Relaxed structures from a DFT study of O at the coincidence interface of Mo(110) with Si-terminated 3C-SiC(111)

They can include metastable forms and reference structures, such as a clean host or a free molecule. Learned potentials proposed many of the starting structures, and made any amorphous part.

A periodic cell (C40Mo70OSi40), relaxed in r2SCAN with the first 32 atoms held:
151
Lattice="-2.7286 7.7175 0 -10.9142 0 0 0.1092 -0.5503 23.1472" pbc="T T T"
Si -10.949 0.038 20.033
Si -5.492 0.038 20.033
Si -10.917 6.227 20.016
Si -5.46 6.227 20.016
Si -8.182 1.572 20.094
Si -2.725 1.572 20.094
Si -10.912 3.148 20.081
Si -5.455 3.148 20.081
Si -8.202 4.701 20.083
Si -2.745 4.701 20.083
C -7.278 0.025 20.551
C -1.821 0.025 20.551
C -10.006 4.699 20.576
C -4.549 4.699 20.576
C -12.711 6.24 20.667
C -7.254 6.24 20.667
C -10.028 1.592 20.796
C -4.571 1.592 20.796
C -7.26 3.145 20.77
C -1.803 3.145 20.77
Mo -10.318 -0.107 22.623
Mo -4.861 -0.107 22.623
Mo -8.581 2.448 22.64
Mo -3.124 2.448 22.64
Mo -12.339 5.031 22.587
Mo -6.882 5.031 22.587
Mo -7.63 -0.115 22.688
Mo -2.173 -0.115 22.688
Mo -11.343 2.441 22.689
Mo -5.886 2.441 22.689
Mo -9.587 5.02 22.696
Mo -4.13 5.02 22.696
Mo -9.615 1.719 1.71
Mo -6.878 1.735 1.676
Mo -4.158 1.719 1.711
Mo -1.421 1.734 1.677
Mo -10.559 4.285 1.665
Mo -7.824 4.303 1.702
Mo -5.1 4.287 1.666
Mo -2.367 4.304 1.705
Mo -11.468 6.855 1.707
Mo -8.706 6.874 1.715
Mo -6.009 6.855 1.706
Mo -3.248 6.876 1.718
Mo -10.558 0.444 3.911
Mo -7.827 0.443 3.928
Mo -5.096 0.45 3.91
Mo -2.362 0.445 3.932
Mo -11.459 3.014 3.917
Mo -8.729 3.02 3.9
Mo -5.999 3.017 3.908
Mo -3.266 3.02 3.903
Mo -12.358 5.587 3.919
Mo -9.639 5.604 3.919
Mo -6.9 5.588 3.909
Mo -4.182 5.603 3.931
Mo -9.663 1.741 6.143
Mo -4.197 1.746 6.13
Mo -1.465 1.741 6.13
Mo -6.926 1.753 6.113
Mo -10.542 4.301 6.116
Mo -7.831 4.301 6.106
Mo -5.067 4.305 6.113
Mo -2.375 4.301 6.129
Mo -11.48 6.894 6.112
Mo -8.744 6.889 6.122
Mo -6.018 6.898 6.118
Mo -3.281 6.882 6.142
Mo -8.749 3.039 8.341
Mo -5.964 3.046 8.338
Mo -12.344 5.529 8.338
Mo -6.865 5.566 8.263
Mo -9.621 5.66 8.333
Mo -10.646 0.434 8.413
Mo -7.934 0.522 8.391
Mo -5.208 0.474 8.385
Mo -2.496 0.501 8.415
Mo -11.435 3.021 8.371
Mo -3.291 3.043 8.381
Mo -4.142 5.659 8.414
Mo -7.193 6.463 10.45
Mo -7.273 2.883 10.498
Mo -10.346 4.6 10.468
Mo -9.961 1.56 10.593
Mo -4.426 1.603 10.585
Mo -1.875 3.087 10.606
Mo -4.645 4.553 10.609
Mo -12.84 6.267 10.607
Mo -1.651 -0.063 10.668
Mo -7.118 -0.037 10.656
O -8.247 4.667 11.092
Si -5.448 0.002 12.538
Si -8.201 1.546 12.535
Si -2.739 1.551 12.542
Si -10.939 3.092 12.514
Si -5.5 3.097 12.517
Si -2.768 4.649 12.512
Si -10.939 6.186 12.531
Si -5.494 6.176 12.528
Si -10.914 0.012 12.576
Si -8.219 4.652 12.745
C -4.561 1.558 13.148
C -1.829 3.102 13.147
C -4.567 4.635 13.147
C -7.279 0.009 13.161
C -1.829 0.008 13.164
C -10.013 1.558 13.157
C -7.297 3.094 13.186
C -10.031 4.638 13.186
C -12.742 6.182 13.177
C -7.283 6.185 13.214
Si -7.288 0.017 15.049
Si -4.563 1.572 15.045
Si -1.839 3.11 15.042
Si -4.564 4.653 15.041
Si -1.833 0.023 15.05
Si -10.019 1.57 15.05
Si -7.287 3.095 15.079
Si -10.041 4.65 15.079
Si -12.746 6.193 15.057
Si -7.279 6.207 15.091
C -9.101 0.03 15.645
C -3.64 0.041 15.658
C -6.374 1.558 15.665
C -0.922 1.57 15.652
C -9.109 3.111 15.669
C -3.651 3.115 15.652
C -11.843 4.645 15.662
C -6.37 4.645 15.661
C -9.102 6.195 15.665
C -3.644 6.196 15.65
Si -9.1 0.037 17.544
Si -3.64 0.042 17.551
Si -6.379 1.575 17.567
Si -0.925 1.581 17.559
Si -9.109 3.124 17.573
Si -3.651 3.127 17.562
Si -11.837 4.659 17.555
Si -6.371 4.659 17.555
Si -9.106 6.202 17.562
Si -3.648 6.203 17.553
C -10.904 0.041 18.145
C -10.927 6.206 18.12
C -5.466 6.209 18.119
C -5.444 0.039 18.151
C -8.201 1.591 18.179
C -2.744 1.596 18.179
C -10.927 3.112 18.177
C -5.467 3.11 18.176
C -8.173 4.661 18.17
C -2.721 4.663 18.168

A periodic cell (C40Mo70OSi40), relaxed in r2SCAN with the first 32 atoms held:
151
Lattice="-2.7286 7.7175 0 -10.9142 0 0 0.1092 -0.5503 23.1472" pbc="T T T"
Si -10.949 0.038 20.033
Si -5.492 0.038 20.033
Si -10.917 6.227 20.016
Si -5.46 6.227 20.016
Si -8.182 1.572 20.094
Si -2.725 1.572 20.094
Si -10.912 3.148 20.081
Si -5.455 3.148 20.081
Si -8.202 4.701 20.083
Si -2.745 4.701 20.083
C -7.278 0.025 20.551
C -1.821 0.025 20.551
C -10.006 4.699 20.576
C -4.549 4.699 20.576
C -12.711 6.24 20.667
C -7.254 6.24 20.667
C -10.028 1.592 20.796
C -4.571 1.592 20.796
C -7.26 3.145 20.77
C -1.803 3.145 20.77
Mo -10.318 -0.107 22.623
Mo -4.861 -0.107 22.623
Mo -8.581 2.448 22.64
Mo -3.124 2.448 22.64
Mo -12.339 5.031 22.587
Mo -6.882 5.031 22.587
Mo -7.63 -0.115 22.688
Mo -2.173 -0.115 22.688
Mo -11.343 2.441 22.689
Mo -5.886 2.441 22.689
Mo -9.587 5.02 22.696
Mo -4.13 5.02 22.696
Mo -9.608 1.702 1.712
Mo -6.869 1.718 1.675
Mo -4.148 1.703 1.714
Mo -1.412 1.719 1.677
Mo -10.55 4.269 1.666
Mo -7.814 4.285 1.702
Mo -5.092 4.268 1.665
Mo -2.361 4.287 1.705
Mo -11.461 6.838 1.704
Mo -5.999 6.837 1.708
Mo -8.696 6.856 1.714
Mo -3.242 6.856 1.718
Mo -10.543 0.415 3.913
Mo -7.803 0.405 3.921
Mo -5.075 0.41 3.91
Mo -2.349 0.408 3.936
Mo -11.448 2.98 3.915
Mo -8.704 2.983 3.9
Mo -5.979 2.985 3.914
Mo -3.253 2.984 3.906
Mo -12.343 5.549 3.916
Mo -9.615 5.557 3.916
Mo -6.88 5.55 3.91
Mo -4.163 5.565 3.934
Mo -9.647 1.694 6.124
Mo -6.885 1.688 6.104
Mo -4.178 1.702 6.134
Mo -1.445 1.699 6.138
Mo -10.504 4.236 6.117
Mo -7.791 4.24 6.137
Mo -5.061 4.253 6.129
Mo -2.349 4.256 6.149
Mo -11.459 6.831 6.087
Mo -8.69 6.818 6.103
Mo -5.989 6.835 6.125
Mo -3.257 6.839 6.133
Mo -7.866 0.378 8.23
Mo -12.305 5.487 8.31
Mo -9.553 5.561 8.307
Mo -10.598 0.384 8.413
Mo -5.11 0.372 8.369
Mo -2.441 0.453 8.367
Mo -8.684 2.912 8.387
Mo -5.962 2.919 8.415
Mo -11.386 2.979 8.407
Mo -3.282 2.981 8.405
Mo -6.833 5.447 8.395
Mo -4.13 5.594 8.381
Mo -7.049 0.331 10.437
Mo -10.137 4.529 10.446
Mo -13.092 6.231 10.546
Mo -1.677 -0.069 10.623
Mo -10.001 1.652 10.611
Mo -4.496 1.669 10.598
Mo -1.904 3.142 10.631
Mo -7.363 3.271 10.649
Mo -4.739 4.62 10.602
Mo -7.381 6.327 10.633
O -10.977 6.359 11.1
Si -5.532 0.079 12.536
Si -8.237 1.611 12.527
Si -2.778 1.598 12.537
Si -10.99 3.168 12.515
Si -5.535 3.155 12.54
Si -8.279 4.732 12.53
Si -2.811 4.697 12.528
Si -5.529 6.243 12.529
Si -10.959 0.071 12.554
Si -10.974 6.277 12.751
C -10.058 1.627 13.142
C -4.605 1.613 13.144
C -7.326 0.092 13.227
C -1.865 0.063 13.168
C -7.344 3.17 13.152
C -1.878 3.152 13.151
C -10.073 4.71 13.182
C -4.613 4.694 13.157
C -12.787 6.241 13.196
C -7.336 6.26 13.166
Si -10.049 1.609 15.042
Si -4.589 1.612 15.044
Si -1.865 3.149 15.043
Si -7.324 3.156 15.043
Si -4.596 4.693 15.047
Si -7.309 0.083 15.098
Si -1.864 0.062 15.053
Si -10.044 4.684 15.076
Si -12.789 6.234 15.084
Si -7.316 6.241 15.05
C -3.672 0.072 15.646
C -6.403 4.69 15.645
C -9.133 0.072 15.661
C -6.398 1.623 15.67
C -0.947 1.606 15.652
C -9.13 3.145 15.663
C -3.675 3.153 15.653
C -11.861 4.682 15.658
C -9.122 6.236 15.667
C -3.678 6.233 15.663
Si -3.659 0.062 17.544
Si -6.391 4.685 17.546
Si -9.118 0.061 17.553
Si -6.393 1.611 17.569
Si -0.94 1.603 17.559
Si -9.122 3.145 17.569
Si -3.666 3.149 17.563
Si -11.848 4.681 17.554
Si -9.116 6.225 17.562
Si -3.667 6.225 17.56
C -10.92 0.06 18.149
C -5.459 0.063 18.149
C -10.938 6.227 18.119
C -5.484 6.228 18.119
C -8.213 1.613 18.182
C -2.758 1.614 18.177
C -10.938 3.13 18.175
C -5.479 3.137 18.177
C -8.187 4.68 18.168
C -2.732 4.682 18.168

A periodic cell (C40Mo70OSi40), relaxed in r2SCAN with the first 32 atoms held:
151
Lattice="-2.7286 7.7175 0 -10.9142 0 0 0.1092 -0.5503 23.1472" pbc="T T T"
Si -10.949 0.038 20.033
Si -5.492 0.038 20.033
Si -10.917 6.227 20.016
Si -5.46 6.227 20.016
Si -8.182 1.572 20.094
Si -2.725 1.572 20.094
Si -10.912 3.148 20.081
Si -5.455 3.148 20.081
Si -8.202 4.701 20.083
Si -2.745 4.701 20.083
C -7.278 0.025 20.551
C -1.821 0.025 20.551
C -10.006 4.699 20.576
C -4.549 4.699 20.576
C -12.711 6.24 20.667
C -7.254 6.24 20.667
C -10.028 1.592 20.796
C -4.571 1.592 20.796
C -7.26 3.145 20.77
C -1.803 3.145 20.77
Mo -10.318 -0.107 22.623
Mo -4.861 -0.107 22.623
Mo -8.581 2.448 22.64
Mo -3.124 2.448 22.64
Mo -12.339 5.031 22.587
Mo -6.882 5.031 22.587
Mo -7.63 -0.115 22.688
Mo -2.173 -0.115 22.688
Mo -11.343 2.441 22.689
Mo -5.886 2.441 22.689
Mo -9.587 5.02 22.696
Mo -4.13 5.02 22.696
Mo -9.602 1.71 1.711
Mo -6.863 1.726 1.674
Mo -4.141 1.711 1.711
Mo -1.408 1.726 1.678
Mo -10.545 4.275 1.665
Mo -7.81 4.295 1.701
Mo -5.085 4.275 1.666
Mo -2.354 4.296 1.704
Mo -11.453 6.844 1.706
Mo -5.993 6.845 1.706
Mo -8.691 6.865 1.713
Mo -3.235 6.865 1.715
Mo -10.529 0.427 3.914
Mo -7.793 0.421 3.925
Mo -5.066 0.425 3.909
Mo -2.336 0.423 3.935
Mo -11.435 3 3.911
Mo -8.697 2.999 3.895
Mo -5.971 2.999 3.911
Mo -3.238 3.001 3.907
Mo -12.333 5.566 3.913
Mo -9.607 5.577 3.926
Mo -6.866 5.566 3.909
Mo -4.153 5.582 3.93
Mo -9.637 1.728 6.115
Mo -6.87 1.714 6.101
Mo -4.164 1.721 6.134
Mo -1.424 1.719 6.131
Mo -10.501 4.277 6.116
Mo -7.775 4.268 6.128
Mo -5.036 4.281 6.129
Mo -2.328 4.28 6.143
Mo -8.674 6.843 6.112
Mo -11.429 6.857 6.111
Mo -5.972 6.866 6.125
Mo -3.23 6.854 6.132
Mo -7.832 0.431 8.233
Mo -8.687 2.997 8.325
Mo -10.58 0.397 8.395
Mo -5.114 0.402 8.386
Mo -2.43 0.484 8.356
Mo -11.391 3.002 8.392
Mo -5.917 2.983 8.381
Mo -3.249 3.013 8.394
Mo -12.249 5.503 8.395
Mo -6.783 5.498 8.36
Mo -9.526 5.589 8.357
Mo -4.079 5.628 8.397
Mo -7.11 -0.208 10.476
Mo -10.191 1.621 10.493
Mo -7.28 3.358 10.508
Mo -1.681 -0.048 10.627
Mo -4.482 1.63 10.616
Mo -1.913 3.215 10.621
Mo -4.742 4.624 10.591
Mo -10.218 4.67 10.582
Mo -7.461 6.282 10.619
Mo -12.984 6.202 10.658
O -8.2 1.549 11.118
Si -5.537 0.063 12.54
Si -2.785 1.587 12.528
Si -10.999 3.136 12.521
Si -5.543 3.131 12.519
Si -8.284 4.693 12.513
Si -11.006 6.231 12.525
Si -5.534 6.226 12.522
Si -10.975 0.054 12.565
Si -2.832 4.679 12.554
Si -8.252 1.586 12.773
C -4.61 1.597 13.137
C -10.084 4.682 13.147
C -7.342 0.043 13.211
C -1.88 0.051 13.169
C -10.071 1.602 13.19
C -7.349 3.149 13.181
C -1.886 3.134 13.158
C -4.634 4.673 13.161
C -12.804 6.22 13.178
C -7.349 6.231 13.16
Si -4.597 1.596 15.039
Si -1.875 3.135 15.047
Si -10.056 4.677 15.042
Si -4.6 4.68 15.049
Si -7.32 6.224 15.047
Si -7.318 0.031 15.09
Si -1.873 0.047 15.053
Si -10.075 1.595 15.086
Si -7.32 3.154 15.076
Si -12.779 6.219 15.058
C -3.68 0.058 15.644
C -11.863 4.67 15.646
C -9.138 0.052 15.662
C -6.407 1.595 15.662
C -0.966 1.592 15.669
C -9.141 3.14 15.666
C -3.684 3.138 15.653
C -6.403 4.683 15.659
C -9.125 6.209 15.663
C -3.675 6.22 15.652
Si -3.663 0.053 17.544
Si -11.85 4.673 17.547
Si -9.12 0.049 17.554
Si -6.398 1.596 17.566
Si -0.95 1.594 17.569
Si -9.128 3.142 17.572
Si -3.671 3.141 17.563
Si -6.391 4.68 17.554
Si -9.119 6.211 17.561
Si -3.666 6.217 17.554
C -10.922 0.053 18.149
C -5.463 0.052 18.147
C -10.939 6.217 18.119
C -5.483 6.223 18.119
C -8.218 1.605 18.18
C -2.765 1.606 18.18
C -10.943 3.124 18.176
C -5.483 3.127 18.175
C -8.188 4.673 18.172
C -2.733 4.674 18.164

A periodic cell (C40Mo70OSi40), relaxed in r2SCAN with the first 32 atoms held:
151
Lattice="-2.7286 7.7175 0 -10.9142 0 0 0.1092 -0.5503 23.1472" pbc="T T T"
Si -10.949 0.038 20.033
Si -5.492 0.038 20.033
Si -10.917 6.227 20.016
Si -5.46 6.227 20.016
Si -8.182 1.572 20.094
Si -2.725 1.572 20.094
Si -10.912 3.148 20.081
Si -5.455 3.148 20.081
Si -8.202 4.701 20.083
Si -2.745 4.701 20.083
C -7.278 0.025 20.551
C -1.821 0.025 20.551
C -10.006 4.699 20.576
C -4.549 4.699 20.576
C -12.711 6.24 20.667
C -7.254 6.24 20.667
C -10.028 1.592 20.796
C -4.571 1.592 20.796
C -7.26 3.145 20.77
C -1.803 3.145 20.77
Mo -10.318 -0.107 22.623
Mo -4.861 -0.107 22.623
Mo -8.581 2.448 22.64
Mo -3.124 2.448 22.64
Mo -12.339 5.031 22.587
Mo -6.882 5.031 22.587
Mo -7.63 -0.115 22.688
Mo -2.173 -0.115 22.688
Mo -11.343 2.441 22.689
Mo -5.886 2.441 22.689
Mo -9.587 5.02 22.696
Mo -4.13 5.02 22.696
Mo -9.608 1.714 1.709
Mo -6.87 1.729 1.673
Mo -4.149 1.715 1.71
Mo -1.411 1.729 1.675
Mo -10.55 4.281 1.664
Mo -7.816 4.299 1.702
Mo -5.094 4.28 1.665
Mo -2.358 4.298 1.701
Mo -11.459 6.851 1.707
Mo -8.696 6.869 1.712
Mo -6.001 6.851 1.705
Mo -3.241 6.867 1.716
Mo -10.535 0.434 3.914
Mo -7.807 0.428 3.925
Mo -5.086 0.435 3.91
Mo -2.349 0.428 3.927
Mo -11.447 3.008 3.912
Mo -8.711 3.006 3.9
Mo -5.987 3.006 3.908
Mo -3.254 3.009 3.896
Mo -12.34 5.574 3.915
Mo -9.624 5.59 3.921
Mo -6.884 5.573 3.909
Mo -4.161 5.592 3.922
Mo -9.645 1.728 6.119
Mo -6.899 1.736 6.133
Mo -4.171 1.725 6.109
Mo -1.437 1.731 6.114
Mo -10.519 4.285 6.12
Mo -7.815 4.295 6.115
Mo -5.066 4.273 6.119
Mo -2.35 4.293 6.131
Mo -11.446 6.874 6.125
Mo -8.715 6.861 6.119
Mo -5.996 6.876 6.111
Mo -3.248 6.871 6.114
Mo -7.908 0.472 8.347
Mo -2.431 0.509 8.346
Mo -5.978 2.989 8.295
Mo -6.851 5.497 8.33
Mo -10.593 0.423 8.412
Mo -5.153 0.402 8.381
Mo -11.413 2.991 8.38
Mo -8.758 2.999 8.352
Mo -3.27 3.028 8.352
Mo -12.266 5.504 8.366
Mo -9.563 5.622 8.389
Mo -4.097 5.671 8.356
Mo -4.342 1.411 10.487
Mo -7.562 3.292 10.516
Mo -4.528 4.834 10.53
Mo -7.145 -0.137 10.63
Mo -1.698 -0.034 10.618
Mo -9.956 1.628 10.617
Mo -1.86 3.134 10.611
Mo -10.267 4.628 10.571
Mo -12.942 6.25 10.623
Mo -7.441 6.286 10.613
O -5.53 3.061 11.085
Si -8.219 1.582 12.503
Si -2.764 1.58 12.547
Si -10.978 3.123 12.528
Si -8.259 4.691 12.531
Si -2.792 4.669 12.528
Si -10.98 6.211 12.541
Si -5.511 6.22 12.528
Si -10.956 0.048 12.564
Si -5.5 0.053 12.553
Si -5.515 3.119 12.751
C -10.036 1.59 13.144
C -7.321 0.042 13.155
C -1.858 0.043 13.187
C -4.581 1.583 13.196
C -7.328 3.132 13.178
C -1.859 3.127 13.161
C -10.058 4.666 13.156
C -4.6 4.668 13.193
C -12.778 6.214 13.175
C -7.32 6.225 13.171
Si -7.313 0.043 15.046
Si -10.04 1.59 15.041
Si -10.046 4.673 15.048
Si -1.851 0.042 15.064
Si -4.572 1.573 15.089
Si -7.335 3.129 15.075
Si -1.855 3.129 15.051
Si -4.575 4.684 15.083
Si -12.762 6.215 15.057
Si -7.306 6.214 15.055
C -9.12 0.052 15.644
C -9.119 6.215 15.648
C -3.658 0.039 15.666
C -6.401 1.584 15.665
C -0.937 1.588 15.658
C -9.137 3.132 15.666
C -3.664 3.131 15.673
C -11.851 4.667 15.652
C -6.396 4.666 15.659
C -3.654 6.22 15.669
Si -9.11 0.05 17.544
Si -11.842 4.672 17.549
Si -3.651 0.043 17.556
Si -6.395 1.589 17.567
Si -0.934 1.592 17.562
Si -9.124 3.137 17.57
Si -3.659 3.137 17.575
Si -6.387 4.671 17.555
Si -9.116 6.214 17.552
Si -3.654 6.215 17.564
C -5.456 0.048 18.148
C -10.911 0.052 18.149
C -10.934 6.218 18.116
C -5.474 6.214 18.123
C -8.213 1.603 18.18
C -2.753 1.6 18.181
C -10.936 3.122 18.177
C -5.478 3.12 18.177
C -8.186 4.672 18.167
C -2.724 4.672 18.171

A periodic cell (C40Mo70OSi40), relaxed in r2SCAN with the first 32 atoms held:
151
Lattice="-2.7286 7.7175 0 -10.9142 0 0 0.1092 -0.5503 23.1472" pbc="T T T"
Si -10.949 0.038 20.033
Si -5.492 0.038 20.033
Si -10.917 6.227 20.016
Si -5.46 6.227 20.016
Si -8.182 1.572 20.094
Si -2.725 1.572 20.094
Si -10.912 3.148 20.081
Si -5.455 3.148 20.081
Si -8.202 4.701 20.083
Si -2.745 4.701 20.083
C -7.278 0.025 20.551
C -1.821 0.025 20.551
C -10.006 4.699 20.576
C -4.549 4.699 20.576
C -12.711 6.24 20.667
C -7.254 6.24 20.667
C -10.028 1.592 20.796
C -4.571 1.592 20.796
C -7.26 3.145 20.77
C -1.803 3.145 20.77
Mo -10.318 -0.107 22.623
Mo -4.861 -0.107 22.623
Mo -8.581 2.448 22.64
Mo -3.124 2.448 22.64
Mo -12.339 5.031 22.587
Mo -6.882 5.031 22.587
Mo -7.63 -0.115 22.688
Mo -2.173 -0.115 22.688
Mo -11.343 2.441 22.689
Mo -5.886 2.441 22.689
Mo -9.587 5.02 22.696
Mo -4.13 5.02 22.696
Mo -9.601 1.7 1.718
Mo -6.864 1.717 1.679
Mo -4.142 1.701 1.716
Mo -1.406 1.717 1.681
Mo -10.543 4.267 1.672
Mo -7.81 4.285 1.706
Mo -5.086 4.268 1.671
Mo -2.353 4.285 1.71
Mo -11.453 6.835 1.71
Mo -5.994 6.838 1.711
Mo -8.691 6.856 1.72
Mo -3.235 6.855 1.72
Mo -10.527 0.409 3.926
Mo -7.794 0.403 3.937
Mo -5.068 0.41 3.921
Mo -2.337 0.403 3.943
Mo -11.432 2.975 3.923
Mo -8.694 2.979 3.911
Mo -5.973 2.983 3.92
Mo -3.24 2.982 3.915
Mo -12.331 5.544 3.92
Mo -6.87 5.545 3.92
Mo -9.605 5.555 3.933
Mo -4.154 5.564 3.934
Mo -6.872 1.687 6.133
Mo -4.168 1.698 6.136
Mo -1.415 1.685 6.146
Mo -10.489 4.237 6.132
Mo -5.043 4.247 6.142
Mo -2.336 4.242 6.147
Mo -11.432 6.828 6.115
Mo -8.676 6.817 6.124
Mo -5.971 6.836 6.134
Mo -3.228 6.82 6.141
Mo -9.63 1.689 6.155
Mo -7.777 4.243 6.151
Mo -7.817 0.34 8.249
Mo -2.407 0.447 8.347
Mo -12.262 5.389 8.343
Mo -5.097 0.373 8.394
Mo -5.94 2.929 8.423
Mo -11.384 2.952 8.432
Mo -8.685 2.965 8.404
Mo -3.266 2.961 8.406
Mo -6.796 5.452 8.389
Mo -9.516 5.573 8.384
Mo -4.092 5.599 8.393
Mo -10.552 0.378 8.457
O -9.104 0.092 10.007
Mo -6.948 0.03 10.548
Mo -1.701 -0.091 10.615
Mo -4.488 1.645 10.611
Mo -10.122 1.828 10.648
Mo -7.362 3.277 10.644
Mo -1.938 3.296 10.636
Mo -4.772 4.621 10.584
Mo -10.183 4.665 10.608
Mo -12.995 6.118 10.575
Mo -7.474 6.261 10.646
Si -2.79 1.616 12.522
Si -8.254 1.664 12.522
Si -5.542 3.16 12.53
Si -8.287 4.721 12.54
Si -10.99 6.222 12.518
Si -5.544 6.241 12.526
Si -5.509 0.086 12.566
Si -0.095 0.076 12.566
Si -11.028 3.186 12.557
Si -2.841 4.724 12.56
C -7.363 0.088 13.113
C -10.077 1.624 13.14
C -4.607 1.626 13.148
C -1.897 0.073 13.168
C -7.343 3.179 13.161
C -1.906 3.171 13.165
C -10.081 4.705 13.177
C -4.634 4.701 13.168
C -12.795 6.268 13.177
C -7.346 6.255 13.175
Si -7.336 0.072 15.029
Si -10.06 1.618 15.041
Si -4.598 1.617 15.047
Si -7.332 3.159 15.048
Si -1.876 0.067 15.056
Si -1.881 3.156 15.053
Si -10.058 4.701 15.057
Si -4.606 4.698 15.055
Si -12.779 6.246 15.058
Si -7.324 6.241 15.056
C -9.137 0.08 15.641
C -3.682 0.075 15.648
C -6.415 1.61 15.642
C -11.869 4.691 15.65
C -9.137 6.247 15.644
C -0.958 1.611 15.652
C -9.142 3.156 15.655
C -3.688 3.156 15.661
C -6.412 4.692 15.653
C -3.678 6.239 15.652
Si -9.119 0.065 17.542
Si -3.664 0.063 17.546
Si -11.854 4.686 17.548
Si -6.397 4.686 17.549
Si -6.403 1.604 17.555
Si -0.945 1.606 17.559
Si -9.129 3.151 17.564
Si -3.673 3.151 17.567
Si -9.126 6.232 17.55
Si -3.667 6.228 17.554
C -10.921 0.063 18.144
C -5.465 0.064 18.145
C -10.943 6.231 18.114
C -5.485 6.23 18.117
C -8.219 1.616 18.176
C -2.762 1.615 18.178
C -10.943 3.134 18.172
C -5.488 3.133 18.172
C -8.194 4.686 18.163
C -2.736 4.684 18.166

A periodic cell (C40Mo70OSi40), relaxed in r2SCAN with the first 32 atoms held:
151
Lattice="-2.7286 7.7175 0 -10.9142 0 0 0.1092 -0.5503 23.1472" pbc="T T T"
Si -10.949 0.038 20.033
Si -5.492 0.038 20.033
Si -10.917 6.227 20.016
Si -5.46 6.227 20.016
Si -8.182 1.572 20.094
Si -2.725 1.572 20.094
Si -10.912 3.148 20.081
Si -5.455 3.148 20.081
Si -8.202 4.701 20.083
Si -2.745 4.701 20.083
C -7.278 0.025 20.551
C -1.821 0.025 20.551
C -10.006 4.699 20.576
C -4.549 4.699 20.576
C -12.711 6.24 20.667
C -7.254 6.24 20.667
C -10.028 1.592 20.796
C -4.571 1.592 20.796
C -7.26 3.145 20.77
C -1.803 3.145 20.77
Mo -10.318 -0.107 22.623
Mo -4.861 -0.107 22.623
Mo -8.581 2.448 22.64
Mo -3.124 2.448 22.64
Mo -12.339 5.031 22.587
Mo -6.882 5.031 22.587
Mo -7.63 -0.115 22.688
Mo -2.173 -0.115 22.688
Mo -11.343 2.441 22.689
Mo -5.886 2.441 22.689
Mo -9.587 5.02 22.696
Mo -4.13 5.02 22.696
Mo -9.606 1.738 1.716
Mo -6.87 1.75 1.682
Mo -4.15 1.736 1.715
Mo -1.411 1.75 1.68
Mo -10.55 4.3 1.672
Mo -7.815 4.321 1.709
Mo -5.094 4.301 1.669
Mo -2.357 4.321 1.706
Mo -11.454 6.874 1.714
Mo -8.697 6.89 1.72
Mo -5.998 6.873 1.713
Mo -3.237 6.891 1.721
Mo -10.535 0.484 3.923
Mo -7.802 0.478 3.94
Mo -5.079 0.476 3.922
Mo -2.352 0.475 3.932
Mo -5.983 3.048 3.917
Mo -3.251 3.048 3.908
Mo -11.441 3.051 3.925
Mo -8.707 3.051 3.913
Mo -12.335 5.619 3.922
Mo -9.617 5.634 3.938
Mo -6.884 5.618 3.923
Mo -4.163 5.636 3.932
Mo -6.891 1.792 6.142
Mo -4.177 1.791 6.14
Mo -10.502 4.349 6.144
Mo -7.796 4.352 6.139
Mo -5.057 4.353 6.117
Mo -2.34 4.362 6.129
Mo -11.439 6.948 6.13
Mo -8.707 6.928 6.14
Mo -5.983 6.939 6.135
Mo -3.267 6.946 6.127
Mo -9.641 1.806 6.155
Mo -1.441 1.809 6.155
Mo -12.345 5.665 8.241
Mo -3.321 3.11 8.349
Mo -10.61 0.504 8.398
Mo -5.126 0.476 8.408
Mo -7.891 0.582 8.41
Mo -2.406 0.62 8.392
Mo -8.712 3.092 8.401
Mo -5.95 3.083 8.394
Mo -11.4 3.152 8.435
Mo -6.802 5.603 8.362
Mo -9.512 5.732 8.392
Mo -4.109 5.705 8.388
O -11.929 4.534 10.036
Mo -1.724 -0.164 10.633
Mo -9.935 1.536 10.619
Mo -4.48 1.565 10.606
Mo -2.003 2.75 10.609
Mo -7.302 2.989 10.628
Mo -9.892 4.548 10.604
Mo -4.746 4.545 10.594
Mo -7.485 6.224 10.634
Mo -12.991 6.375 10.569
Mo -7.125 -0.046 10.661
Si -8.216 1.516 12.546
Si -10.944 3.035 12.531
Si -5.516 3.043 12.534
Si -8.228 4.602 12.539
Si -2.841 4.599 12.486
Si -5.522 6.149 12.534
Si -10.926 6.18 12.515
Si -5.48 -0.015 12.579
Si -0.045 -0.015 12.567
Si -2.772 1.473 12.584
C -1.856 3.074 13.117
C -10.055 4.605 13.145
C -4.612 4.596 13.147
C -12.758 6.128 13.109
C -7.3 -0.012 13.182
C -1.852 -0.043 13.195
C -10.032 1.512 13.165
C -4.579 1.521 13.182
C -7.31 3.059 13.169
C -7.31 6.148 13.182
Si -1.853 3.089 15.029
Si -10.036 4.629 15.039
Si -4.585 4.625 15.043
Si -12.755 6.159 15.026
Si -7.305 -0.001 15.061
Si -1.85 -0.011 15.07
Si -10.036 1.541 15.056
Si -4.58 1.544 15.067
Si -7.308 3.083 15.055
Si -7.301 6.167 15.063
C -9.12 0 15.638
C -0.939 1.548 15.65
C -11.845 4.623 15.634
C -3.649 6.165 15.643
C -3.66 0.006 15.657
C -6.394 1.545 15.667
C -9.123 3.091 15.653
C -3.662 3.093 15.651
C -6.388 4.623 15.653
C -9.114 6.171 15.652
Si -9.111 0.019 17.541
Si -11.84 4.646 17.541
Si -3.651 0.022 17.551
Si -6.391 1.566 17.567
Si -0.935 1.569 17.558
Si -9.117 3.113 17.564
Si -3.657 3.114 17.563
Si -6.381 4.646 17.55
Si -9.112 6.187 17.555
Si -3.65 6.185 17.55
C -10.913 0.029 18.141
C -5.455 0.027 18.148
C -10.932 6.193 18.114
C -5.47 6.194 18.116
C -8.212 1.579 18.174
C -2.752 1.582 18.176
C -10.933 3.102 18.171
C -5.473 3.1 18.174
C -8.181 4.649 18.166
C -2.722 4.65 18.164
